Relaxed structures: Pm-3m RbAu(100) on P42/mnm TiO2(100)

6 cells of RbAu(100) on 7 of TiO2(100), with [011] along [01-1]; the film is strained by +1.5% and −4.7% in the plane and +2.3% along its normal. The learned potential PET-MAD placed the film on the substrate, for up to three pairs of terminations. DFT then relaxed up to 6 Å on each side of the interface, with the rest of the substrate held and the rest of the film rigid, and the same atoms of each slab alone.

The interface (36 Au, 112 O, 36 Rb and 56 Ti atoms), relaxed in r2SCAN+rVV10:
240
Lattice="2.9574 4.5875 0 -14.787 9.175 0 0 0 60.48" pbc="T T F"
O -0.002 1.715 7.931
O -8.874 6.302 7.931
O -5.917 6.302 7.931
O -2.959 6.302 7.931
O -0.002 6.302 7.931
O -11.831 10.89 7.931
O -8.874 10.89 7.931
Ti -1.482 2.211 8.906
Ti -10.354 6.798 8.906
Ti -7.397 6.798 8.906
Ti -4.44 6.798 8.906
Ti -1.482 6.798 8.906
Ti -13.312 11.386 8.906
Ti -10.354 11.386 8.906
O -2.955 3.413 9.687
O 0.003 3.413 9.687
O -11.827 8 9.687
O -8.869 8 9.687
O -5.912 8 9.687
O -2.955 8 9.687
O -11.827 12.588 9.687
O -1.478 1.005 10.274
O -7.393 5.592 10.274
O -4.435 5.592 10.274
O -1.478 5.592 10.274
O -13.307 10.18 10.274
O -10.35 10.18 10.274
O -7.392 10.18 10.274
Ti -5.924 4.555 11.147
Ti -2.967 4.555 11.147
Ti -0.01 4.555 11.147
Ti -11.839 9.142 11.147
Ti -8.882 9.142 11.147
Ti -5.924 9.142 11.147
Ti -11.839 13.73 11.147
O -4.437 3.74 12.042
O -1.479 3.74 12.042
O 1.478 3.74 12.042
O -13.309 8.327 12.042
O -10.352 8.327 12.042
O -7.394 8.327 12.042
O -4.437 8.327 12.042
O 0 1.45 12.556
O -8.872 6.037 12.556
O -5.914 6.037 12.556
O -2.957 6.037 12.556
O 0 6.037 12.556
O -11.829 10.625 12.556
O -8.872 10.625 12.556
Ti -1.479 2.294 13.461
Ti 1.479 2.294 13.461
Ti -10.351 6.881 13.461
Ti -7.394 6.881 13.461
Ti -4.436 6.881 13.461
Ti -1.479 6.881 13.461
Ti -10.351 11.469 13.461
O -2.957 3.192 14.359
O 0 3.192 14.359
O -11.83 7.779 14.359
O -8.872 7.779 14.359
O -5.915 7.779 14.359
O -2.957 7.779 14.359
O -11.83 12.367 14.359
O -7.394 5.485 14.857
O -4.436 5.485 14.857
O -1.479 5.485 14.857
O 1.479 5.485 14.857
O -13.308 10.073 14.857
O -10.351 10.073 14.857
O -7.394 10.073 14.857
Ti 0 0 15.754
Ti -5.915 4.588 15.754
Ti -2.957 4.588 15.754
Ti 0 4.588 15.754
Ti -11.83 9.175 15.754
Ti -8.872 9.175 15.754
Ti -5.915 9.175 15.754
O -4.436 3.689 16.652
O -1.479 3.689 16.652
O 1.479 3.69 16.652
O -13.308 8.277 16.652
O -10.351 8.277 16.652
O -7.394 8.277 16.652
O -4.436 8.277 16.652
O 0 1.396 17.15
O -8.872 5.983 17.15
O -5.915 5.983 17.15
O -2.957 5.983 17.15
O 0 5.983 17.15
O -11.83 10.571 17.15
O -8.872 10.571 17.15
Ti -1.479 2.294 18.048
Ti 1.479 2.294 18.048
Ti -10.351 6.881 18.048
Ti -7.394 6.881 18.048
Ti -4.436 6.881 18.048
Ti -1.479 6.881 18.048
Ti -10.351 11.469 18.048
O -2.957 3.192 18.946
O 0 3.192 18.946
O -11.83 7.779 18.946
O -8.872 7.779 18.946
O -5.915 7.779 18.946
O -2.957 7.779 18.946
O -11.83 12.367 18.946
O -7.394 5.485 19.444
O -4.436 5.485 19.444
O -1.479 5.485 19.444
O 1.479 5.485 19.444
O -13.308 10.073 19.444
O -10.351 10.073 19.444
O -7.394 10.073 19.444
Ti 0 0 20.342
Ti -5.915 4.588 20.342
Ti -2.957 4.588 20.342
Ti 0 4.588 20.342
Ti -11.83 9.175 20.342
Ti -8.872 9.175 20.342
Ti -5.915 9.175 20.342
O -4.438 3.723 21.27
O -1.482 3.721 21.265
O 1.48 3.718 21.265
O -13.309 8.31 21.268
O -10.351 8.301 21.265
O -7.4 8.307 21.269
O -4.439 8.306 21.262
O -0.001 1.419 21.775
O -8.876 5.998 21.79
O -5.925 6.007 21.776
O -2.96 6.006 21.773
O -0.003 6.006 21.777
O -11.827 10.591 21.786
O -8.88 10.594 21.781
Ti -1.483 2.294 22.631
Ti 1.475 2.287 22.63
Ti -10.363 6.873 22.627
Ti -7.393 6.879 22.63
Ti -4.438 6.861 22.635
Ti -1.479 6.878 22.632
Ti -10.357 11.472 22.644
O -0.002 3.307 23.545
O -2.966 3.297 23.586
O -11.824 7.904 23.564
O -8.886 7.874 23.577
O -5.916 7.904 23.559
O -2.967 7.873 23.563
O -11.838 12.478 23.579
O -1.473 1.11 24.122
O -7.383 5.713 24.148
O -4.456 5.69 24.13
O -1.498 5.694 24.128
O -13.319 10.295 24.149
O -10.336 10.298 24.148
O -7.425 10.288 24.155
Ti -0.01 4.568 24.832
Ti -5.925 4.514 24.879
Ti -2.966 4.531 24.919
Ti -8.876 9.093 24.9
Ti -11.839 9.162 24.858
Ti -5.926 9.164 24.853
Ti -11.844 13.71 24.907
O -1.459 4.073 25.936
O 1.446 4.094 25.948
O -13.303 8.632 25.928
O -7.384 8.628 25.939
O -4.461 4.113 25.962
O -10.377 8.717 25.984
O -4.468 8.675 25.955
Rb -5.914 6.866 27.662
Rb -9.494 11.366 27.734
Rb -0.099 3.855 28.343
Au -4.792 3.81 29.537
Au -3.112 5.976 29.549
Au -9.088 7.264 29.537
Au -7.41 9.427 29.666
Au -11.904 11.939 30.262
Au -0.843 1.154 30.358
Rb -3.235 2.993 32.237
Rb -9.431 10.064 32.216
Rb -4.372 6.941 32.341
Rb -13.158 9.303 32.275
Rb 0.536 3.771 32.422
Rb -8.276 6.125 32.423
Au -0.904 1.56 34.359
Au -5.833 4.618 34.359
Au -1.89 5.383 34.359
Au -10.762 7.676 34.359
Au -6.819 8.441 34.359
Au -11.748 11.499 34.359
Rb -3.368 3.089 36.428
Rb 0.575 3.853 36.428
Rb -8.297 6.147 36.428
Rb -4.354 6.912 36.428
Rb -13.227 9.205 36.428
Rb -9.283 9.97 36.428
Au -0.904 1.56 38.497
Au -5.833 4.618 38.497
Au -1.89 5.383 38.497
Au -10.762 7.676 38.497
Au -6.819 8.441 38.497
Au -11.748 11.499 38.497
Rb -3.368 3.089 40.567
Rb 0.575 3.853 40.567
Rb -8.297 6.147 40.567
Rb -4.354 6.912 40.567
Rb -13.227 9.205 40.567
Rb -9.283 9.97 40.567
Au -0.904 1.56 42.636
Au -5.833 4.618 42.636
Au -1.89 5.383 42.636
Au -10.762 7.676 42.636
Au -6.819 8.441 42.636
Au -11.748 11.499 42.636
Rb -3.368 3.089 44.705
Rb 0.575 3.853 44.705
Rb -8.297 6.147 44.705
Rb -4.354 6.912 44.705
Rb -13.227 9.205 44.705
Rb -9.283 9.97 44.705
Au -0.904 1.56 46.774
Au -5.833 4.618 46.774
Au -1.89 5.383 46.774
Au -10.762 7.676 46.774
Au -6.819 8.441 46.774
Au -11.748 11.499 46.774
Rb -3.367 3.084 48.754
Rb -8.296 6.143 48.754
Rb -13.225 9.201 48.754
Rb 0.571 3.854 48.88
Rb -4.358 6.913 48.88
Rb -9.287 9.971 48.88
Au -1.908 5.387 50.783
Au -6.837 8.445 50.783
Au -11.766 11.503 50.783
Au -0.891 1.557 50.891
Au -5.82 4.616 50.891
Au -10.749 7.674 50.891
Rb -3.359 3.071 52.653
Rb -8.288 6.129 52.653
Rb -13.217 9.187 52.653

The strained slab of Pm-3m RbAu(100) alone (36 Au and 36 Rb atoms), relaxed in r2SCAN+rVV10:
72
Lattice="2.9574 4.5875 0 -14.787 9.175 0 0 0 38.4" pbc="T T F"
Rb -0.224 4.079 7.183
Rb -5.112 7.198 7.183
Rb -9.787 10.651 7.172
Au -0.813 1.251 8.812
Au -5.692 4.334 8.798
Au -2.369 6.003 8.768
Au -10.335 7.748 8.769
Au -7.526 8.742 8.784
Au -12.25 12.11 8.768
Rb -3.302 3.199 10.791
Rb -8.31 6.112 10.79
Rb -13.135 9.339 10.758
Rb 0.379 3.987 11.035
Rb -4.558 7.025 11.014
Rb -9.424 10.197 11.023
Au -1.009 1.693 12.979
Au -5.938 4.752 12.979
Au -1.994 5.516 12.979
Au -10.867 7.81 12.979
Au -6.923 8.575 12.979
Au -11.852 11.633 12.979
Rb -3.473 3.223 15.048
Rb 0.47 3.987 15.048
Rb -8.402 6.281 15.048
Rb -4.459 7.045 15.048
Rb -13.331 9.339 15.048
Rb -9.388 10.104 15.048
Au -1.009 1.693 17.118
Au -5.938 4.752 17.118
Au -1.994 5.516 17.118
Au -10.867 7.81 17.118
Au -6.923 8.575 17.118
Au -11.852 11.633 17.118
Rb -3.473 3.223 19.187
Rb 0.47 3.987 19.187
Rb -8.402 6.281 19.187
Rb -4.459 7.045 19.187
Rb -13.331 9.339 19.187
Rb -9.388 10.104 19.187
Au -1.009 1.693 21.256
Au -5.938 4.752 21.256
Au -1.994 5.516 21.256
Au -10.867 7.81 21.256
Au -6.923 8.575 21.256
Au -11.852 11.633 21.256
Rb -3.473 3.223 23.325
Rb 0.47 3.987 23.325
Rb -8.402 6.281 23.325
Rb -4.459 7.045 23.325
Rb -13.331 9.339 23.325
Rb -9.388 10.104 23.325
Au -1.009 1.693 25.395
Au -5.938 4.752 25.395
Au -1.994 5.516 25.395
Au -10.867 7.81 25.395
Au -6.923 8.575 25.395
Au -11.852 11.633 25.395
Rb -3.472 3.218 27.374
Rb -8.401 6.276 27.374
Rb -13.33 9.335 27.374
Rb 0.467 3.988 27.5
Rb -4.462 7.046 27.5
Rb -9.391 10.105 27.5
Au -2.013 5.521 29.403
Au -6.942 8.579 29.403
Au -11.871 11.637 29.403
Au -0.996 1.691 29.512
Au -5.924 4.749 29.512
Au -10.853 7.808 29.512
Rb -3.464 3.204 31.273
Rb -8.393 6.263 31.273
Rb -13.322 9.321 31.273

The interface (36 Au, 112 O, 36 Rb and 56 Ti atoms), relaxed in r2SCAN+rVV10:
240
Lattice="2.9574 4.5875 0 -14.787 9.175 0 0 0 56" pbc="T T F"
O -0.002 1.715 6.551
O -8.874 6.302 6.551
O -5.917 6.302 6.551
O -2.959 6.302 6.551
O -0.002 6.302 6.551
O -11.831 10.89 6.551
O -8.874 10.89 6.551
Ti -1.482 2.211 7.526
Ti -10.354 6.798 7.526
Ti -7.397 6.798 7.526
Ti -4.44 6.798 7.526
Ti -1.482 6.798 7.526
Ti -13.312 11.386 7.526
Ti -10.354 11.386 7.526
O -2.955 3.413 8.308
O 0.003 3.413 8.308
O -11.827 8 8.308
O -8.869 8 8.308
O -5.912 8 8.308
O -2.955 8 8.308
O -11.827 12.588 8.308
O -1.478 1.005 8.894
O -7.393 5.592 8.894
O -4.435 5.592 8.894
O -1.478 5.592 8.894
O -13.307 10.18 8.894
O -10.35 10.18 8.894
O -7.392 10.18 8.894
Ti -5.924 4.555 9.768
Ti -2.967 4.555 9.768
Ti -0.01 4.555 9.768
Ti -11.839 9.142 9.768
Ti -8.882 9.142 9.768
Ti -5.924 9.142 9.768
Ti -11.839 13.73 9.768
O -4.437 3.74 10.662
O -1.479 3.74 10.662
O 1.478 3.74 10.662
O -13.309 8.327 10.662
O -10.352 8.327 10.662
O -7.394 8.327 10.662
O -4.437 8.327 10.662
O 0 1.45 11.176
O -8.872 6.037 11.176
O -5.914 6.037 11.176
O -2.957 6.037 11.176
O 0 6.037 11.176
O -11.829 10.625 11.176
O -8.872 10.625 11.176
Ti -1.479 2.294 12.081
Ti 1.479 2.294 12.081
Ti -10.351 6.881 12.081
Ti -7.394 6.881 12.081
Ti -4.436 6.881 12.081
Ti -1.479 6.881 12.081
Ti -10.351 11.469 12.081
O -2.957 3.192 12.979
O 0 3.192 12.979
O -11.83 7.779 12.979
O -8.872 7.779 12.979
O -5.915 7.779 12.979
O -2.957 7.779 12.979
O -11.83 12.367 12.979
O -7.394 5.485 13.477
O -4.436 5.485 13.477
O -1.479 5.485 13.477
O 1.479 5.485 13.477
O -13.308 10.073 13.477
O -10.351 10.073 13.477
O -7.394 10.073 13.477
Ti 0 0 14.375
Ti -5.915 4.588 14.375
Ti -2.957 4.588 14.375
Ti 0 4.588 14.375
Ti -11.83 9.175 14.375
Ti -8.872 9.175 14.375
Ti -5.915 9.175 14.375
O -4.436 3.689 15.273
O -1.479 3.689 15.273
O 1.479 3.69 15.273
O -13.308 8.277 15.273
O -10.351 8.277 15.273
O -7.394 8.277 15.273
O -4.436 8.277 15.273
O 0 1.396 15.771
O -8.872 5.983 15.771
O -5.915 5.983 15.771
O -2.957 5.983 15.771
O 0 5.983 15.771
O -11.83 10.571 15.771
O -8.872 10.571 15.771
Ti -1.479 2.294 16.669
Ti 1.479 2.294 16.669
Ti -10.351 6.881 16.669
Ti -7.394 6.881 16.669
Ti -4.436 6.881 16.669
Ti -1.479 6.881 16.669
Ti -10.351 11.469 16.669
O -2.957 3.192 17.567
O 0 3.192 17.567
O -11.83 7.779 17.567
O -8.872 7.779 17.567
O -5.915 7.779 17.567
O -2.957 7.779 17.567
O -11.83 12.367 17.567
O -7.394 5.485 18.064
O -4.436 5.485 18.064
O -1.479 5.485 18.064
O 1.479 5.485 18.064
O -13.308 10.073 18.064
O -10.351 10.073 18.064
O -7.394 10.073 18.064
Ti 0 0 18.962
Ti -5.915 4.588 18.962
Ti -2.957 4.588 18.962
Ti 0 4.588 18.962
Ti -11.83 9.175 18.962
Ti -8.872 9.175 18.962
Ti -5.915 9.175 18.962
O -4.432 3.72 19.881
O -1.486 3.725 19.892
O 1.478 3.735 19.87
O -13.304 8.303 19.873
O -10.351 8.321 19.898
O -7.386 8.299 19.876
O -4.44 8.303 19.874
O -11.843 10.631 20.314
O -0.018 1.445 20.368
O -8.874 6.009 20.411
O -5.935 6.003 20.398
O -2.955 6.014 20.374
O 0.011 6.006 20.402
O -8.835 10.592 20.38
Ti -4.463 6.835 21.198
Ti -10.352 11.383 21.187
Ti -1.44 2.307 21.262
Ti 1.472 2.304 21.271
Ti -1.462 6.828 21.262
Ti -10.332 6.902 21.318
Ti -7.465 6.931 21.286
O -2.966 3.252 22.197
O -0.001 3.279 22.186
O -11.885 7.795 22.2
O -8.859 7.889 22.199
O -5.913 7.871 22.169
O -2.949 7.863 22.159
O -11.784 12.414 22.165
O -13.27 10.147 22.552
O -10.432 10.101 22.622
O -1.501 5.639 22.733
O -4.427 5.657 22.687
O -1.449 1.052 22.756
O -7.396 5.688 22.795
O -7.366 10.242 22.758
Ti -5.899 4.538 23.435
Ti 2.919 4.543 23.441
Ti -5.92 9.127 23.448
Ti -2.964 4.517 23.488
Ti -11.834 9.099 23.464
Ti 0.015 4.533 23.643
Ti -8.887 9.181 23.73
O 1.544 3.78 24.439
O -4.421 8.528 24.51
O -1.512 4.013 24.563
O -4.458 4.134 24.578
O -10.373 8.492 24.569
O -7.347 8.661 24.656
O -13.38 9.111 24.701
Au -9.697 11.369 24.995
Au -2.471 1.612 25.706
Au -4.473 9.135 26.576
Rb -10.161 6.426 26.872
Rb -11.621 9.721 27.03
Rb 2.68 4.238 27.059
Rb -1.965 7.563 27.127
Rb -6.821 7.429 27.201
Rb -1.318 4.016 27.344
Au -4.158 5.686 29.026
Au -9.041 8.915 29.09
Au -9.678 11.858 29.09
Au 0.953 2.25 29.185
Au 0.41 6.106 29.178
Au -4.616 9.191 29.192
Rb -1.383 3.872 31.29
Rb 2.56 4.637 31.29
Rb -6.312 6.93 31.29
Rb -2.369 7.695 31.29
Rb -11.241 9.989 31.29
Rb -7.298 10.753 31.29
Au 1.081 2.343 33.359
Au -3.848 5.401 33.359
Au 0.096 6.166 33.359
Au -8.777 8.46 33.359
Au -4.833 9.224 33.359
Au -9.762 12.282 33.359
Rb -1.383 3.872 35.428
Rb 2.56 4.637 35.428
Rb -6.312 6.93 35.428
Rb -2.369 7.695 35.428
Rb -11.241 9.989 35.428
Rb -7.298 10.753 35.428
Au 1.081 2.343 37.498
Au -3.848 5.401 37.498
Au 0.096 6.166 37.498
Au -8.777 8.46 37.498
Au -4.833 9.224 37.498
Au -9.762 12.282 37.498
Rb -1.383 3.872 39.567
Rb 2.56 4.637 39.567
Rb -6.312 6.93 39.567
Rb -2.369 7.695 39.567
Rb -11.241 9.989 39.567
Rb -7.298 10.753 39.567
Au 1.081 2.343 41.636
Au -3.848 5.401 41.636
Au 0.096 6.166 41.636
Au -8.777 8.46 41.636
Au -4.833 9.224 41.636
Au -9.762 12.282 41.636
Rb -1.383 3.872 43.705
Rb 2.56 4.637 43.705
Rb -6.312 6.93 43.705
Rb -2.369 7.695 43.705
Rb -11.241 9.989 43.705
Rb -7.298 10.753 43.705
Au 1.077 2.345 45.672
Au -3.852 5.403 45.672
Au -8.781 8.462 45.672
Au 0.093 6.171 45.789
Au -4.836 9.229 45.789
Au -9.765 12.288 45.789
Rb 2.554 4.635 47.73
Rb -2.375 7.694 47.73
Rb -7.304 10.752 47.73
Rb -1.384 3.87 47.848
Rb -6.313 6.928 47.848
Rb -11.242 9.986 47.848
Au 1.077 2.338 49.526
Au -3.852 5.396 49.526
Au -8.781 8.454 49.526

The strained slab of Pm-3m RbAu(100) alone (36 Au and 36 Rb atoms), relaxed in r2SCAN+rVV10:
72
Lattice="2.9574 4.5875 0 -14.787 9.175 0 0 0 38.4" pbc="T T F"
Au 0.073 6.146 7.172
Au -4.856 9.204 7.172
Au -9.785 12.262 7.172
Rb 2.539 4.615 8.851
Rb -2.39 7.673 8.851
Rb -7.319 10.731 8.851
Rb -1.405 3.854 8.968
Rb -6.334 6.913 8.968
Rb -11.263 9.971 8.968
Au 1.059 2.327 10.908
Au -3.87 5.386 10.908
Au -8.799 8.444 10.908
Au 0.072 6.151 11.025
Au -4.856 9.21 11.025
Au -9.786 12.268 11.025
Rb -1.402 3.854 12.992
Rb 2.541 4.619 12.992
Rb -6.331 6.913 12.992
Rb -2.388 7.677 12.992
Rb -11.26 9.971 12.992
Rb -7.317 10.736 12.992
Au 1.062 2.325 15.061
Au -3.866 5.384 15.061
Au 0.077 6.148 15.061
Au -8.796 8.442 15.061
Au -4.852 9.207 15.061
Au -9.781 12.265 15.061
Rb -1.402 3.854 17.131
Rb 2.541 4.619 17.131
Rb -6.331 6.913 17.131
Rb -2.388 7.677 17.131
Rb -11.26 9.971 17.131
Rb -7.317 10.736 17.131
Au 1.062 2.325 19.2
Au -3.866 5.384 19.2
Au 0.077 6.148 19.2
Au -8.796 8.442 19.2
Au -4.852 9.207 19.2
Au -9.781 12.265 19.2
Rb -1.402 3.854 21.269
Rb 2.541 4.619 21.269
Rb -6.331 6.913 21.269
Rb -2.388 7.677 21.269
Rb -11.26 9.971 21.269
Rb -7.317 10.736 21.269
Au 1.062 2.325 23.338
Au -3.866 5.384 23.338
Au 0.077 6.148 23.338
Au -8.796 8.442 23.338
Au -4.852 9.207 23.338
Au -9.781 12.265 23.338
Rb -1.402 3.854 25.408
Rb 2.541 4.619 25.408
Rb -6.331 6.913 25.408
Rb -2.388 7.677 25.408
Rb -11.26 9.971 25.408
Rb -7.317 10.736 25.408
Au 1.058 2.328 27.374
Au -3.871 5.386 27.374
Au -8.8 8.444 27.374
Au 0.074 6.153 27.491
Au -4.854 9.212 27.491
Au -9.784 12.27 27.491
Rb 2.535 4.618 29.432
Rb -2.394 7.676 29.432
Rb -7.322 10.734 29.432
Rb -1.403 3.852 29.55
Rb -6.332 6.91 29.55
Rb -11.261 9.969 29.55
Au 1.058 2.32 31.228
Au -3.871 5.379 31.228
Au -8.8 8.437 31.228
